Relaxed surfaces of Pd17Se15 (Pm-3m)

Miller indices refer to the conventional cell with roughly a = 10.6 Å. A slab's termination, or an adsorbate's site, needn't be the most stable one. Unless it was free, the lattice is the bulk crystal's, which may come from another functional.

A (100) slab with C added as an adsorbate (CPd34Se30), relaxed in RPBE with the first 40 atoms held:
65
Lattice="10.8731 0 0 0 10.8731 0 0 0 23.5215" pbc="T T F"
Se 3.562 0 6.159
Se 7.311 0 6.159
Pd 1.539 1.539 6.21
Pd 9.334 1.539 6.21
Se 0 3.562 6.159
Se 0 7.311 6.159
Pd 1.539 9.334 6.21
Pd 9.334 9.334 6.21
Se 5.437 2.927 6.696
Se 2.927 5.437 6.696
Se 7.946 5.437 6.696
Se 5.437 7.946 6.696
Pd 5.437 5.437 6.951
Se 0 0 7.151
Pd 3.856 1.624 8.106
Pd 7.017 1.624 8.106
Pd 1.624 3.856 8.106
Pd 9.249 3.856 8.106
Pd 1.624 7.017 8.106
Pd 9.249 7.017 8.106
Pd 3.856 9.249 8.106
Pd 7.017 9.249 8.106
Pd 0 0 9.695
Se 2.628 0 9.695
Se 8.245 0 9.695
Se 0 2.628 9.695
Se 3.589 3.589 9.695
Se 7.284 3.589 9.695
Pd 5.437 5.437 9.695
Se 3.589 7.284 9.695
Se 7.284 7.284 9.695
Se 0 8.245 9.695
Pd 3.805 1.61 11.305
Pd 7.068 1.61 11.305
Pd 1.61 3.805 11.305
Pd 9.263 3.805 11.305
Pd 1.61 7.068 11.305
Pd 9.263 7.068 11.305
Pd 3.805 9.263 11.305
Pd 7.068 9.263 11.305
Se 10.713 10.78 12.414
Pd 5.445 5.419 12.499
Se 5.432 2.913 12.631
Se 7.954 5.421 12.584
Se 2.96 5.464 12.588
Se 5.455 7.915 12.554
Se 3.48 0.03 13.24
Se 10.84 3.469 13.29
Se 0.035 7.331 13.357
Se 7.278 10.825 13.39
Pd 9.182 1.584 13.605
Pd 9.179 9.141 13.584
Pd 1.551 9.373 13.649
Pd 1.417 1.442 13.675
Pd 0.478 5.286 14.93
Pd 5.237 10.542 14.907
Pd 8.049 5.302 14.995
Pd 3.078 6.132 15.039
Pd 5.524 7.762 14.981
Pd 5.352 2.707 15.058
Se 7.805 2.874 15.276
Se 7.954 7.728 15.278
Se 2.82 2.757 15.478
C 2.147 4.488 15.509
Se 3.273 8.654 15.531

A (100) slab with C added as an adsorbate (CPd34Se30), relaxed in RPBE with the first 42 atoms held:
65
Lattice="10.8731 0 0 0 10.8731 0 0 0 23.5215" pbc="T T F"
Se 2.966 2.966 5.719
Se 7.907 2.966 5.719
Se 2.966 7.907 5.719
Se 7.907 7.907 5.719
Pd 5.437 2.856 5.994
Pd 2.856 5.437 5.994
Pd 8.017 5.437 5.994
Pd 5.437 8.017 5.994
Pd 5.437 0 6.145
Pd 0 5.437 6.145
Pd 1.589 1.589 7.416
Pd 9.285 1.589 7.416
Pd 1.589 9.285 7.416
Pd 9.285 9.285 7.416
Se 3.522 0 7.708
Se 7.351 0 7.708
Se 0 3.522 7.708
Se 0 7.351 7.708
Se 5.437 2.93 8.397
Se 2.93 5.437 8.397
Se 7.943 5.437 8.397
Se 5.437 7.943 8.397
Pd 5.437 5.437 8.508
Se 0 0 8.699
Pd 3.805 1.61 9.716
Pd 7.068 1.61 9.716
Pd 1.61 3.805 9.716
Pd 9.263 3.805 9.716
Pd 1.61 7.068 9.716
Pd 9.263 7.068 9.716
Pd 3.805 9.263 9.716
Pd 7.068 9.263 9.716
Pd 0 0 11.327
Se 2.628 0 11.327
Se 8.245 0 11.327
Se 0 2.628 11.327
Se 3.589 3.589 11.327
Se 7.284 3.589 11.327
Pd 5.437 5.437 11.327
Se 3.589 7.284 11.327
Se 7.284 7.284 11.327
Se 0 8.245 11.327
Pd 6.675 9.43 12.605
Pd 9.382 6.732 12.665
Pd 6.901 1.604 12.939
Pd 9.228 3.816 12.948
Pd 1.649 6.969 12.884
Pd 3.757 1.66 12.952
Pd 1.627 3.775 12.968
Pd 3.807 9.331 12.968
Se 10.279 10.389 14.007
Pd 5.475 5.544 14.138
Se 5.374 3.026 14.306
Se 2.956 5.41 14.334
Se 7.979 5.559 14.39
Se 5.365 8.134 14.625
C 7.046 9.2 14.612
Pd 1.063 1.187 14.67
Pd 9.109 1.483 14.8
Pd 8.812 8.309 14.767
Pd 1.406 9.256 14.755
Se 3.255 0.074 14.859
Se 10.807 3.375 14.855
Se 0.149 7.075 14.886
Se 6.892 0.228 15.125
